Relaxed point defects in RbGaF3 (P4/nmm)

Each is one defect in a periodic cell, named by the atoms that it adds and removes. Nearby atoms may have rearranged, and its site needn't be the most stable one. Unless it was free, the lattice is the bulk crystal's, which may come from another functional.

One Ga vacancy (F48Ga15Rb16, net moment 1 μB), relaxed in r2SCAN:
79
Lattice="-12.3364 0 0 0 -12.3364 0 6.1682 6.1682 8.8266" pbc="T T T"
F -10.621 -4.722 0.013
F -5.299 -11.357 0.119
Rb -7.951 -10.857 0.219
Rb -1.865 -4.525 0.171
Rb -10.585 -1.66 0.239
F -4.962 -4.339 0.661
F -3.061 0.283 1.199
F 0.048 -9.276 1.293
F -3.86 -9.477 1.36
F -0.213 0.477 1.692
Ga 1.249 -10.656 1.85
F -9.707 -9.396 1.827
F 0.222 -6.213 1.753
Ga -1.435 -7.869 1.856
Ga -10.811 -4.811 1.949
F 0.18 -3.519 1.909
Ga -4.586 1.232 1.92
F -9.393 -6.172 1.959
Ga -1.66 -1.045 1.976
Ga -7.738 -7.618 2.101
F -9.468 -3.513 2.109
F -9.923 0.281 2.219
F -3.626 -6.022 2.27
F -5.3 -0.564 2.301
F -6.327 -5.799 2.385
F -6.194 -10.386 2.493
Ga -4.84 -4.624 2.518
Ga -7.202 -1.374 2.618
F -3.446 -3.418 2.669
F -6.069 -3.219 2.984
F -3.752 1.278 3.571
F 0.963 2.001 3.666
F 1.407 -4.969 3.818
Rb -4.419 -8.137 4.05
Rb -1.467 -4.66 4.154
Rb -8.078 -4.658 4.364
Rb 1.507 -1.582 4.373
Rb -8.316 1.743 4.382
Rb 1.454 -7.673 4.5
F -4.727 -5.055 4.522
Rb -4.208 -1.595 4.679
F -1.642 -7.438 4.795
F -7.058 -0.84 4.76
Rb -1.406 1.558 4.948
F -7.052 -8.099 4.995
F -1.22 -2.001 5.022
F 3.554 -2.575 6.106
F 3.716 -6.427 6.417
F 3.373 0.008 6.538
Ga -1.571 -7.521 6.638
F -0.398 -5.977 6.59
Ga -4.644 -4.994 6.583
Ga -7.578 -1.229 6.583
Ga -4.914 1.594 6.64
F -0.159 3.581 6.59
F -3.121 -6.106 6.671
F -6.202 -2.491 6.668
F -2.689 -0.311 6.671
F -0.051 -0.342 6.687
F -2.893 3.498 6.688
F -5.905 -6.431 6.792
Ga -1.382 -1.651 6.845
F 3.466 3.279 6.771
Ga -7.463 4.506 6.764
Ga 1.235 -4.607 6.963
F -2.718 -2.976 6.979
F -6.393 0.169 7.181
F -0.071 -3.01 7.305
F -6.202 3.17 7.294
Rb 4.547 -4.404 8.243
F 4.439 -1.499 8.524
F -1.554 4.88 8.485
Rb -4.465 -1.482 8.591
Rb 1.589 4.402 8.59
F 4.725 4.821 8.646
F -4.637 -4.826 8.693
Rb 1.63 -1.04 8.681
Rb -1.533 1.708 8.747
F -1.448 -1.304 8.795
